Relaxed point defects in SrSc2O4 (Pnma)

Each is one defect in a periodic cell, named by the atoms that it adds and removes. Nearby atoms may have rearranged, and its site needn't be the most stable one. Unless it was free, the lattice is the bulk crystal's, which may come from another functional.

O in place of one Sc atom (O49Sc23Sr12, charge -5), loosely relaxed in r2SCAN:
84
Lattice="0 -9.5578 0 -9.6962 0 0 0 0 -11.2944" pbc="T T T"
O -8.531 -7.088 -11.171
O -8.561 -0.797 -11.171
O -8.511 -3.943 -11.117
O -5.499 -0.805 -10.551
O -5.508 -7.082 -10.53
O -5.536 -3.944 -10.53
Sc -0.719 -7.141 -10.189
Sc -0.707 -0.737 -10.17
Sc -4.123 -5.548 -10.114
Sc -0.663 -3.951 -10.146
Sc -4.122 -2.349 -10.125
Sc -4.32 -8.72 -10.048
O -2.822 -7.115 -9.573
Sr -7.279 -5.663 -9.625
O -2.765 -3.962 -9.601
Sr -7.277 -2.213 -9.64
O -2.819 -0.752 -9.625
O -0.408 -8.71 -9.003
O -0.147 -5.566 -8.935
O -0.152 -2.339 -8.931
O -4.943 -5.517 -8.165
O -4.927 -2.374 -8.156
O -4.925 -8.723 -8.087
O -7.441 -6.777 -7.492
Sr -2.417 -5.538 -7.453
O -7.622 -3.941 -7.514
Sr -2.41 -2.358 -7.507
O -7.461 -1.126 -7.458
Sr -2.345 -8.718 -7.435
Sr -8.654 -8.718 -7.135
Sc -5.533 -7.102 -6.93
Sc -8.956 -5.505 -6.91
Sc -5.585 -3.942 -6.894
Sc -9.008 -2.376 -6.944
Sc -5.53 -0.794 -6.903
O -0.623 -4.025 -6.637
O -0.65 -0.781 -6.607
O -0.743 -7.016 -6.502
O -3.733 -4.083 -5.981
O -3.662 -7.127 -5.91
O -3.699 -0.65 -5.938
O -6.014 -8.708 -5.508
O -5.94 -5.535 -5.425
O -5.826 -2.375 -5.439
O -1.965 -2.431 -5.297
O -8.911 -5.539 -4.839
O -8.913 -2.376 -4.849
O -8.975 -8.712 -4.724
Sc -4.057 -8.729 -4.515
Sc -0.605 -7.171 -4.476
Sc -4.046 -5.53 -4.505
Sc -0.758 -3.851 -4.46
Sc -3.809 -2.36 -4.506
Sc -0.77 -0.884 -4.488
Sr -7.199 -7.129 -3.971
Sr -7.186 -3.936 -3.985
Sr -7.228 -0.763 -4.004
O -2.022 -8.731 -3.877
O -1.998 -5.516 -3.848
O -4.615 -7.138 -3.245
O -4.557 -3.944 -3.241
O -4.574 -0.747 -3.248
O -1.809 -2.313 -3.115
O -9.453 -7.114 -2.479
O -9.383 -3.979 -2.511
O -9.36 -0.719 -2.493
O -6.796 -8.724 -1.924
O -6.807 -5.53 -1.891
O -6.818 -2.352 -1.888
Sr -2.324 -7.124 -1.821
Sr -2.341 -3.984 -1.673
Sr -2.352 -0.688 -1.647
Sc -5.498 -7.139 -1.283
Sc -8.885 -5.542 -1.262
Sc -5.484 -3.937 -1.311
Sc -8.956 -2.332 -1.304
Sc -5.49 -0.754 -1.319
Sc -8.816 -8.724 -1.18
O -4.134 -8.691 -0.88
O -4.102 -5.554 -0.907
O -4.099 -2.362 -0.898
O -1.063 -8.684 -0.336
O -1.09 -5.539 -0.295
O -1.097 -2.373 -0.239

O in place of one Sc atom (O49Sc23Sr12, charge -2, atomic moments summing to 0.8 μB), loosely relaxed in r2SCAN:
84
Lattice="0 -9.5578 0 -9.6962 0 0 0 0 -11.2944" pbc="T T T"
O -8.573 -7.157 -11.082
O -8.59 -3.98 -11.114
O -8.581 -0.787 -11.092
O -5.582 -3.973 -10.484
O -5.613 -0.789 -10.46
O -5.609 -7.145 -10.445
Sc -0.803 -7.17 -10.135
Sc -4.181 -5.57 -10.053
Sc -0.781 -3.976 -10.123
Sc -4.196 -2.362 -10.055
Sc -0.799 -0.781 -10.132
Sc -4.257 -8.751 -9.987
Sr -7.343 -2.418 -9.681
Sr -7.328 -5.548 -9.57
O -2.844 -3.969 -9.555
O -2.869 -7.155 -9.511
O -2.873 -0.785 -9.52
Sr -7.55 -8.692 -9.234
O -0.331 -8.753 -8.996
O -0.235 -5.565 -8.891
O -0.261 -2.391 -8.892
O -5.129 -8.749 -8.077
O -4.994 -5.517 -8.095
O -5.014 -2.385 -8.091
O -7.587 -1.119 -7.803
O -7.52 -6.894 -7.534
O -7.684 -3.959 -7.455
Sr -2.483 -5.543 -7.407
Sr -2.522 -2.397 -7.424
Sr -2.164 -8.752 -7.332
Sc -5.605 -7.119 -6.853
Sc -9.007 -5.655 -6.914
Sc -5.649 -3.953 -6.864
Sc -9.073 -2.345 -6.88
Sc -5.6 -0.76 -6.813
O -7.732 -0.385 -6.569
O -0.724 -3.962 -6.493
O -0.816 -6.987 -6.41
O -0.88 -0.997 -6.4
O -3.674 -7.124 -5.864
O -3.699 -3.961 -5.86
O -3.732 -0.776 -5.88
O -5.956 -5.534 -5.394
O -5.961 -2.393 -5.406
O -5.901 -8.664 -5.345
O -8.951 -5.561 -4.795
O -8.977 -2.414 -4.772
O -9.03 -8.736 -4.623
Sc -4.063 -8.72 -4.466
Sc -4.072 -5.552 -4.46
Sc -4.075 -2.376 -4.452
Sc -0.724 -7.103 -4.443
Sc -0.677 -3.977 -4.434
Sc -0.726 -0.84 -4.441
Sr -7.206 -0.784 -3.985
O -2.011 -8.749 -3.852
Sr -7.193 -7.136 -3.928
Sr -7.228 -3.968 -3.921
O -2.023 -5.536 -3.8
O -2.034 -2.397 -3.795
O -4.614 -7.136 -3.178
O -4.645 -3.959 -3.194
O -4.633 -0.779 -3.195
O -9.477 -7.173 -2.472
O -9.494 -3.982 -2.464
O -9.479 -0.774 -2.476
O -6.86 -8.744 -1.855
Sr -2.394 -7.161 -1.758
O -6.865 -5.563 -1.82
Sr -2.389 -3.97 -1.754
O -6.873 -2.379 -1.813
Sr -2.402 -0.774 -1.757
Sc -5.528 -3.972 -1.262
Sc -8.912 -8.755 -1.187
Sc -5.542 -7.167 -1.225
Sc -8.945 -5.574 -1.224
Sc -8.963 -2.374 -1.249
Sc -5.551 -0.768 -1.241
O -4.157 -8.746 -0.811
O -4.141 -5.565 -0.84
O -4.145 -2.368 -0.844
O -1.15 -8.75 -0.32
O -1.153 -5.566 -0.288
O -1.152 -2.383 -0.295

O in place of one Sc atom (O49Sc23Sr12, charge -4, atomic moments summing to 0.9 μB), loosely relaxed in r2SCAN:
84
Lattice="0 -9.5578 0 -9.6962 0 0 0 0 -11.2944" pbc="T T T"
O -8.544 -7.09 -11.172
O -8.562 -0.799 -11.174
O -8.511 -3.944 -11.12
O -5.5 -7.082 -10.54
O -5.533 -3.947 -10.528
O -5.493 -0.806 -10.548
Sc -0.731 -7.144 -10.19
Sc -0.717 -0.741 -10.172
Sc -4.315 -8.719 -10.052
Sc -4.119 -5.549 -10.118
Sc -0.669 -3.95 -10.15
Sc -4.115 -2.353 -10.118
O -2.822 -7.115 -9.569
Sr -7.277 -5.675 -9.63
O -2.763 -3.953 -9.584
Sr -7.278 -2.215 -9.641
O -2.818 -0.767 -9.6
O -0.419 -8.715 -9.007
O -0.158 -5.559 -8.93
O -0.165 -2.341 -8.929
O -4.942 -5.519 -8.163
O -4.927 -2.378 -8.153
O -4.923 -8.715 -8.088
O -7.454 -6.771 -7.477
Sr -2.42 -5.536 -7.455
O -7.634 -3.943 -7.519
O -7.464 -1.118 -7.469
Sr -2.347 -8.718 -7.439
Sr -2.415 -2.356 -7.45
Sr -8.67 -8.718 -7.149
Sc -5.539 -7.1 -6.929
Sc -8.971 -5.502 -6.928
Sc -5.596 -3.953 -6.918
Sc -8.988 -2.377 -6.946
Sc -5.538 -0.781 -6.935
O -0.647 -3.993 -6.603
O -0.669 -0.81 -6.582
O -0.744 -7.012 -6.502
O -3.734 -4.041 -5.982
O -3.659 -7.125 -5.911
O -3.708 -0.683 -5.945
O -6.002 -8.71 -5.511
O -5.926 -5.528 -5.429
O -5.854 -2.374 -5.439
O -1.962 -2.424 -5.109
O -8.911 -5.524 -4.843
O -8.894 -2.371 -4.848
O -8.974 -8.72 -4.733
Sc -4.052 -8.725 -4.524
Sc -0.611 -7.165 -4.482
Sc -4.038 -5.532 -4.512
Sc -3.965 -2.359 -4.526
Sc -0.68 -0.81 -4.483
Sc -0.669 -3.914 -4.442
Sr -7.198 -7.129 -3.978
Sr -7.17 -3.94 -3.975
Sr -7.207 -0.76 -3.996
O -2.012 -8.731 -3.885
O -1.984 -5.512 -3.85
O -4.604 -7.137 -3.256
O -4.569 -3.934 -3.252
O -4.586 -0.76 -3.263
O -1.792 -2.314 -3.207
O -9.449 -7.115 -2.49
O -9.379 -3.975 -2.515
O -9.366 -0.73 -2.496
O -6.793 -8.725 -1.925
O -6.805 -5.534 -1.89
O -6.807 -2.352 -1.883
Sr -2.321 -7.128 -1.819
Sr -2.351 -3.995 -1.68
Sr -2.357 -0.682 -1.664
Sc -5.49 -7.141 -1.29
Sc -8.885 -5.549 -1.259
Sc -5.49 -3.941 -1.296
Sc -8.924 -2.335 -1.288
Sc -5.491 -0.754 -1.303
Sc -8.815 -8.723 -1.177
O -4.122 -8.702 -0.887
O -4.095 -5.548 -0.914
O -4.088 -2.363 -0.903
O -1.072 -8.693 -0.342
O -1.097 -5.535 -0.301
O -1.104 -2.373 -0.282

Sr in place of one O atom (O47Sc24Sr13, charge +2), loosely relaxed in r2SCAN:
84
Lattice="0 -9.5578 0 -9.6962 0 0 0 0 -11.2944" pbc="T T T"
O -8.59 -7.162 -11.058
O -8.58 -3.982 -11.065
O -8.59 -0.803 -11.059
O -5.544 -3.983 -10.471
O -5.551 -7.167 -10.408
O -5.55 -0.798 -10.409
Sc -0.805 -7.14 -10.135
Sc -4.115 -5.554 -10.089
Sc -0.758 -3.982 -10.085
Sc -4.114 -2.411 -10.089
Sc -0.805 -0.824 -10.134
Sc -4.166 -8.761 -10.05
Sr -7.343 -8.762 -9.598
Sr -7.321 -5.563 -9.605
Sr -7.32 -2.402 -9.605
O -2.801 -3.982 -9.518
O -2.86 -7.171 -9.446
O -2.86 -0.794 -9.446
O -0.294 -8.761 -8.95
O -0.213 -5.58 -8.842
O -0.213 -2.383 -8.843
O -4.954 -5.453 -8.125
O -4.956 -2.512 -8.126
O -5.137 -8.761 -7.98
O -7.66 -7.109 -7.541
O -7.66 -0.856 -7.543
Sr -2.612 -8.761 -7.379
Sr -2.417 -5.536 -7.39
O -7.663 -3.982 -7.449
Sr -2.418 -2.429 -7.389
Sc -9.433 -8.76 -7.082
Sc -5.413 -6.946 -6.994
Sc -5.411 -1.019 -6.993
Sc -8.987 -5.557 -6.904
Sc -8.987 -2.406 -6.904
Sc -5.618 -3.982 -6.8
O -0.79 -7.155 -6.485
O -0.684 -3.982 -6.475
O -0.789 -0.809 -6.485
Sr -7.141 -8.762 -6.031
O -3.701 -7.14 -5.888
O -3.701 -0.825 -5.89
O -3.724 -3.982 -5.845
O -5.995 -5.626 -5.454
O -5.994 -2.338 -5.454
O -8.983 -8.762 -4.773
O -8.949 -5.601 -4.818
O -8.949 -2.366 -4.818
Sc -4.049 -8.76 -4.378
Sc -0.665 -7.155 -4.382
Sc -4.06 -5.573 -4.429
Sc -0.671 -3.982 -4.399
Sc -4.06 -2.391 -4.427
Sc -0.664 -0.809 -4.382
Sr -7.235 -3.983 -3.933
O -1.989 -8.762 -3.825
O -2.007 -5.571 -3.839
O -2.008 -2.394 -3.839
Sr -7.213 -7.04 -3.635
Sr -7.213 -0.925 -3.636
O -4.634 -7.163 -3.176
O -4.682 -3.981 -3.216
O -4.633 -0.8 -3.176
O -9.472 -3.984 -2.461
O -9.477 -7.159 -2.44
O -9.476 -0.808 -2.439
Sr -2.368 -7.168 -1.752
Sr -2.368 -0.796 -1.752
O -6.855 -8.761 -1.737
O -6.862 -5.571 -1.737
Sr -2.374 -3.982 -1.74
O -6.861 -2.393 -1.737
Sc -8.959 -8.762 -1.171
Sc -5.488 -7.172 -1.179
Sc -8.956 -5.563 -1.176
Sc -5.529 -3.983 -1.241
Sc -8.956 -2.403 -1.176
Sc -5.489 -0.794 -1.18
O -4.112 -8.76 -0.8
O -4.111 -5.581 -0.847
O -4.111 -2.383 -0.846
O -1.161 -8.761 -0.255
O -1.156 -5.571 -0.233
O -1.156 -2.394 -0.233

Sr in place of one O atom (O47Sc24Sr13, charge +4), loosely relaxed in r2SCAN:
84
Lattice="0 -9.5578 0 -9.6962 0 0 0 0 -11.2944" pbc="T T T"
O -8.599 -3.982 -11.054
O -8.599 -7.163 -11.039
O -8.599 -0.801 -11.039
O -5.518 -3.983 -10.529
O -5.538 -7.163 -10.407
O -5.538 -0.802 -10.408
Sc -4.148 -8.761 -10.065
Sc -0.791 -7.153 -10.084
Sc -4.072 -5.542 -10.143
Sc -4.072 -2.423 -10.143
Sc -0.792 -0.811 -10.084
Sc -0.762 -3.982 -10.05
Sr -7.315 -5.547 -9.658
Sr -7.315 -2.418 -9.658
Sr -7.34 -8.762 -9.576
O -2.784 -3.982 -9.5
O -2.861 -7.167 -9.416
O -2.861 -0.796 -9.417
O -0.251 -8.761 -8.863
O -0.18 -5.594 -8.806
O -0.179 -2.368 -8.805
O -4.954 -5.37 -8.217
O -4.956 -2.593 -8.217
O -5.142 -8.761 -8.013
O -7.667 -3.983 -7.455
Sr -2.558 -8.762 -7.396
O -7.592 -7.252 -7.381
Sr -2.406 -5.546 -7.366
Sr -2.406 -2.418 -7.366
O -7.592 -0.713 -7.38
Sc -5.44 -6.876 -7.212
Sc -5.441 -1.087 -7.209
Sc -9.261 -8.761 -7.002
Sc -8.967 -5.566 -6.887
Sc -8.967 -2.398 -6.886
Sc -5.636 -3.982 -6.806
O -0.753 -7.185 -6.454
O -0.672 -3.982 -6.479
O -0.753 -0.779 -6.454
O -3.881 -7.268 -5.908
O -3.75 -3.983 -5.856
O -3.88 -0.697 -5.908
Sr -6.621 -8.759 -5.755
O -6.018 -5.663 -5.534
O -6.018 -2.304 -5.533
O -8.753 -8.762 -4.835
O -8.975 -5.574 -4.793
O -8.975 -2.392 -4.792
Sc -4.135 -5.587 -4.459
Sc -4.135 -2.378 -4.459
Sc -0.637 -7.123 -4.384
Sc -0.717 -3.983 -4.408
Sc -0.637 -0.842 -4.384
Sc -3.828 -8.762 -4.348
Sr -7.255 -3.982 -3.975
O -2.052 -5.62 -3.897
O -2.052 -2.344 -3.896
O -1.932 -8.762 -3.801
Sr -7.324 -6.986 -3.567
Sr -7.323 -0.979 -3.569
O -4.759 -7.249 -3.29
O -4.744 -3.982 -3.271
O -4.759 -0.716 -3.289
O -9.507 -7.16 -2.422
O -9.538 -3.984 -2.444
O -9.506 -0.807 -2.422
O -6.888 -8.761 -1.749
Sr -2.347 -7.163 -1.706
O -6.899 -5.566 -1.711
Sr -2.388 -3.983 -1.75
O -6.898 -2.398 -1.712
Sr -2.347 -0.802 -1.705
Sc -5.558 -3.983 -1.27
Sc -5.506 -7.18 -1.18
Sc -5.506 -0.786 -1.18
Sc -8.971 -8.762 -1.121
Sc -9.002 -5.551 -1.142
Sc -9.001 -2.414 -1.142
O -4.122 -5.602 -0.915
O -4.121 -2.362 -0.914
O -4.122 -8.761 -0.83
O -1.171 -8.761 -0.201
O -1.183 -5.572 -0.188
O -1.182 -2.393 -0.188

Sr in place of one O atom (O47Sc24Sr13, charge +3, atomic moments summing to 0.5 μB), relaxed in r2SCAN:
84
Lattice="0 -9.5578 0 -9.6962 0 0 0 0 -11.2944" pbc="T T T"
O -8.598 -7.162 -11.05
O -8.589 -3.982 -11.064
O -8.598 -0.803 -11.051
O -5.536 -3.983 -10.493
O -5.542 -7.164 -10.396
O -5.542 -0.8 -10.396
Sc -4.154 -8.761 -10.052
Sc -0.805 -7.142 -10.116
Sc -4.096 -5.546 -10.112
Sc -0.76 -3.982 -10.073
Sc -4.095 -2.419 -10.112
Sc -0.805 -0.822 -10.117
Sr -7.34 -8.762 -9.596
Sr -7.323 -5.555 -9.627
Sr -7.323 -2.41 -9.628
O -2.792 -3.982 -9.507
O -2.863 -7.168 -9.425
O -2.863 -0.796 -9.425
O -0.283 -8.761 -8.915
O -0.201 -5.585 -8.828
O -0.201 -2.377 -8.828
O -4.956 -5.4 -8.167
O -4.957 -2.565 -8.168
O -5.149 -8.761 -7.97
O -7.637 -7.162 -7.491
O -7.636 -0.805 -7.492
Sr -2.604 -8.761 -7.374
Sr -2.41 -5.541 -7.381
O -7.665 -3.983 -7.448
Sr -2.41 -2.423 -7.381
Sc -9.369 -8.761 -7.068
Sc -5.425 -6.889 -7.11
Sc -5.424 -1.076 -7.111
Sc -8.98 -5.559 -6.899
Sc -8.979 -2.406 -6.899
Sc -5.633 -3.982 -6.788
O -0.774 -7.176 -6.481
O -0.678 -3.982 -6.478
O -0.774 -0.788 -6.481
Sr -6.956 -8.763 -5.947
O -3.796 -7.193 -5.898
O -3.74 -3.982 -5.851
O -3.796 -0.772 -5.898
O -6.01 -5.655 -5.492
O -6.009 -2.309 -5.492
O -8.902 -8.762 -4.814
O -8.955 -5.594 -4.811
O -8.955 -2.372 -4.811
Sc -0.644 -7.147 -4.384
Sc -4.084 -5.578 -4.439
Sc -0.687 -3.982 -4.404
Sc -4.084 -2.386 -4.438
Sc -0.643 -0.817 -4.385
Sc -3.976 -8.761 -4.337
O -2.02 -5.59 -3.873
Sr -7.25 -3.982 -3.937
O -2.02 -2.375 -3.873
O -1.974 -8.761 -3.826
Sr -7.242 -7.021 -3.595
Sr -7.242 -0.943 -3.595
O -4.649 -7.172 -3.186
O -4.709 -3.982 -3.241
O -4.649 -0.791 -3.186
O -9.496 -3.984 -2.458
O -9.483 -7.163 -2.438
O -9.482 -0.804 -2.438
O -6.861 -8.761 -1.727
Sr -2.36 -7.164 -1.743
O -6.875 -5.57 -1.724
Sr -2.377 -3.982 -1.749
O -6.875 -2.394 -1.723
Sr -2.36 -0.8 -1.743
Sc -5.489 -7.173 -1.17
Sc -8.975 -5.559 -1.166
Sc -5.537 -3.983 -1.25
Sc -8.975 -2.406 -1.166
Sc -5.489 -0.792 -1.169
Sc -8.964 -8.762 -1.15
O -4.112 -5.584 -0.866
O -4.111 -2.38 -0.866
O -4.111 -8.761 -0.801
O -1.166 -8.761 -0.233
O -1.168 -5.572 -0.217
O -1.168 -2.393 -0.217

Sr in place of one O atom (O47Sc24Sr13, charge +1, atomic moments summing to 0.6 μB), loosely relaxed in r2SCAN:
84
Lattice="0 -9.5578 0 -9.6962 0 0 0 0 -11.2944" pbc="T T T"
O -8.587 -7.162 -11.055
O -8.577 -3.985 -11.064
O -8.587 -0.802 -11.057
O -5.545 -3.983 -10.472
O -5.554 -7.168 -10.412
O -5.551 -0.798 -10.413
Sc -4.172 -8.761 -10.051
Sc -0.8 -7.143 -10.133
Sc -4.122 -5.556 -10.083
Sc -0.756 -3.983 -10.09
Sc -4.117 -2.409 -10.089
Sc -0.8 -0.82 -10.133
Sr -7.343 -8.764 -9.574
Sr -7.318 -5.568 -9.592
Sr -7.316 -2.405 -9.601
O -2.856 -7.171 -9.454
O -2.8 -3.983 -9.524
O -2.855 -0.792 -9.454
O -0.291 -8.761 -8.943
O -0.214 -5.58 -8.846
O -0.216 -2.385 -8.848
O -4.96 -5.458 -8.127
O -4.951 -2.509 -8.134
O -5.123 -8.762 -7.988
O -7.649 -0.872 -7.576
O -7.663 -7.119 -7.534
O -7.665 -3.984 -7.466
Sr -2.606 -8.758 -7.378
Sr -2.426 -5.534 -7.392
Sr -2.42 -2.427 -7.393
Sc -9.415 -8.755 -7.062
Sc -5.431 -6.96 -6.973
Sc -5.419 -1.013 -6.995
Sc -8.985 -5.561 -6.899
Sc -8.984 -2.401 -6.903
Sc -5.619 -3.985 -6.803
O -0.797 -7.145 -6.49
O -0.689 -3.981 -6.481
O -0.79 -0.816 -6.491
Sr -7.147 -8.805 -5.981
O -3.691 -7.134 -5.887
O -3.692 -0.827 -5.893
O -3.711 -3.979 -5.848
O -5.989 -5.59 -5.432
O -5.99 -2.348 -5.444
O -9.033 -8.75 -4.769
O -8.961 -5.59 -4.82
O -8.958 -2.373 -4.822
Sc -4.066 -8.756 -4.391
Sc -0.675 -7.153 -4.387
Sc -4.065 -5.567 -4.432
Sc -0.668 -3.98 -4.403
Sc -4.063 -2.391 -4.433
Sc -0.67 -0.803 -4.389
Sr -7.226 -3.982 -3.917
O -2 -8.761 -3.816
O -2.012 -5.565 -3.83
O -2.01 -2.392 -3.832
Sr -7.2 -7.049 -3.678
Sr -7.212 -0.925 -3.653
O -4.633 -7.157 -3.174
O -4.666 -3.977 -3.205
O -4.635 -0.803 -3.176
O -9.476 -3.983 -2.455
O -9.479 -7.159 -2.438
O -9.479 -0.807 -2.437
Sr -2.371 -7.169 -1.754
Sr -2.371 -0.794 -1.757
O -6.853 -8.762 -1.722
O -6.859 -5.569 -1.737
Sr -2.372 -3.982 -1.743
O -6.859 -2.398 -1.727
Sc -8.948 -8.76 -1.174
Sc -5.498 -7.172 -1.19
Sc -8.947 -5.566 -1.182
Sc -5.524 -3.984 -1.24
Sc -8.95 -2.4 -1.179
Sc -5.496 -0.793 -1.19
O -4.107 -8.76 -0.8
O -4.105 -5.582 -0.842
O -4.105 -2.384 -0.844
O -1.156 -8.761 -0.256
O -1.152 -5.573 -0.236
O -1.153 -2.393 -0.235

Sc in place of one O atom (O47Sc25Sr12, charge +1, atomic moments summing to 1.6 μB), loosely relaxed in r2SCAN:
84
Lattice="0 -9.5578 0 -9.6962 0 0 0 0 -11.2944" pbc="T T T"
O -8.563 -7.164 -11.051
O -8.549 -3.988 -11.054
O -8.564 -0.8 -11.052
O -5.539 -3.99 -10.473
O -5.556 -7.179 -10.429
O -5.541 -0.801 -10.423
Sc -4.169 -8.763 -10.055
Sc -0.785 -7.146 -10.137
Sc -4.137 -5.568 -10.066
Sc -0.731 -3.985 -10.084
Sc -4.108 -2.412 -10.072
Sc -0.781 -0.814 -10.127
Sr -7.329 -8.774 -9.557
Sr -7.302 -5.581 -9.561
Sr -7.284 -2.408 -9.58
O -2.843 -7.173 -9.465
O -2.786 -3.993 -9.516
O -2.839 -0.794 -9.452
O -0.269 -8.754 -8.932
O -0.188 -5.592 -8.836
O -0.189 -2.378 -8.842
O -5.014 -5.499 -8.129
O -4.946 -2.523 -8.137
O -5.109 -8.766 -8.013
O -7.659 -3.992 -7.452
O -7.57 -0.878 -7.523
Sr -2.611 -8.749 -7.39
O -7.693 -7.217 -7.411
Sr -2.458 -5.533 -7.396
Sr -2.401 -2.417 -7.389
Sc -9.442 -8.638 -7.024
Sc -5.475 -7.029 -6.888
Sc -8.993 -5.525 -6.879
Sc -8.974 -2.375 -6.901
Sc -5.361 -0.986 -6.942
Sc -5.596 -3.996 -6.814
O -0.679 -3.969 -6.479
O -0.767 -0.791 -6.484
O -0.836 -7.085 -6.447
Sc -7.268 -8.924 -6.136
O -3.711 -7.165 -5.858
O -3.652 -0.812 -5.864
O -3.674 -3.986 -5.848
O -5.954 -5.546 -5.403
O -5.938 -2.397 -5.423
O -8.904 -8.732 -4.829
O -8.952 -5.567 -4.811
O -8.938 -2.371 -4.824
Sc -4.07 -8.761 -4.399
Sc -0.657 -7.13 -4.352
Sc -4.054 -5.566 -4.423
Sc -0.653 -3.967 -4.393
Sc -4.043 -2.403 -4.424
Sc -0.641 -0.797 -4.395
Sr -7.204 -3.977 -3.903
O -1.975 -8.753 -3.827
Sr -7.194 -7.062 -3.759
O -1.988 -5.565 -3.813
O -1.977 -2.38 -3.831
Sr -7.177 -0.909 -3.716
O -4.62 -7.167 -3.177
O -4.62 -3.98 -3.188
O -4.616 -0.803 -3.179
O -9.463 -7.165 -2.434
O -9.453 -3.977 -2.449
O -9.451 -0.795 -2.445
O -6.837 -5.569 -1.75
Sr -2.35 -0.795 -1.758
O -6.836 -8.766 -1.747
Sr -2.369 -7.171 -1.74
Sr -2.351 -3.984 -1.725
O -6.834 -2.395 -1.738
Sc -8.918 -8.76 -1.176
Sc -5.5 -7.172 -1.206
Sc -8.915 -5.568 -1.181
Sc -5.499 -3.986 -1.236
Sc -8.919 -2.393 -1.178
Sc -5.481 -0.798 -1.195
O -4.098 -8.764 -0.806
O -4.096 -5.587 -0.833
O -4.088 -2.384 -0.837
O -1.135 -8.763 -0.254
O -1.123 -5.571 -0.233
O -1.125 -2.392 -0.229

Sc in place of one O atom (O47Sc25Sr12, charge +3), loosely relaxed in r2SCAN:
84
Lattice="0 -9.5578 0 -9.6962 0 0 0 0 -11.2944" pbc="T T T"
O -8.491 -7.356 -11.157
O -8.491 -0.624 -11.151
O -8.512 -3.987 -11.094
O -5.726 -7.313 -10.572
O -5.715 -0.677 -10.576
O -5.563 -3.984 -10.473
Sc -4.169 -8.76 -10.108
Sc -0.778 -7.175 -10.106
Sc -0.711 -3.987 -10.124
Sc -0.774 -0.796 -10.105
Sc -4.146 -5.538 -10.036
Sc -4.154 -2.41 -10.037
O -2.853 -7.168 -9.557
Sr -7.309 -5.596 -9.599
Sr -7.312 -2.378 -9.593
O -2.851 -0.8 -9.556
O -2.832 -3.981 -9.529
Sr -7.388 -8.762 -8.909
O -0.157 -5.612 -8.889
O -0.161 -2.359 -8.889
O -0.231 -8.763 -8.846
O -5.06 -5.605 -8.153
O -5.063 -2.367 -8.151
O -5.049 -8.765 -8.111
O -7.671 -3.987 -7.495
Sr -2.505 -8.765 -7.448
Sr -2.44 -5.575 -7.402
Sr -2.442 -2.396 -7.405
O -7.678 -7.157 -7.263
O -7.681 -0.812 -7.264
Sc -8.998 -5.563 -6.891
Sc -5.614 -3.986 -6.887
Sc -8.999 -2.408 -6.891
Sc -5.538 -7.146 -6.798
Sc -5.541 -0.826 -6.798
Sc -9.163 -8.764 -6.739
O -0.757 -7.172 -6.486
O -0.716 -3.985 -6.514
O -0.756 -0.798 -6.487
O -3.662 -7.166 -5.897
O -3.695 -3.986 -5.93
O -3.663 -0.806 -5.899
O -5.924 -8.764 -5.413
O -5.939 -5.556 -5.448
O -5.939 -2.415 -5.447
O -8.987 -5.573 -4.825
O -8.986 -2.4 -4.827
O -9.028 -8.764 -4.742
Sc -4.031 -8.765 -4.488
Sc -4.044 -5.535 -4.494
Sc -4.043 -2.435 -4.496
Sc -0.752 -7.132 -4.425
Sc -0.658 -3.986 -4.433
Sc -0.75 -0.839 -4.426
Sr -7.249 -7.149 -4.035
Sr -7.2 -3.986 -3.958
Sr -7.249 -0.821 -4.032
O -2.008 -8.764 -3.776
O -2.016 -5.553 -3.841
O -2.015 -2.418 -3.842
O -4.595 -7.149 -3.276
O -4.592 -0.822 -3.279
O -4.616 -3.984 -3.198
O -9.566 -7.087 -2.491
O -9.446 -3.984 -2.453
O -9.563 -0.881 -2.491
O -6.827 -5.581 -1.86
O -6.825 -2.389 -1.861
Sr -2.377 -7.131 -1.754
Sr -2.372 -0.841 -1.753
Sr -2.33 -3.985 -1.746
Sc -9.296 -8.761 -1.453
Sc -5.343 -0.966 -1.452
Sc -5.349 -7.008 -1.448
Sc -5.541 -3.987 -1.255
Sc -8.9 -5.556 -1.245
Sc -8.897 -2.407 -1.241
O -4.192 -8.763 -0.922
O -4.099 -5.555 -0.831
O -4.094 -2.419 -0.834
O -1.223 -8.764 -0.275
O -1.062 -5.596 -0.239
O -1.06 -2.377 -0.238
Sc -6.999 -8.773 -0.096
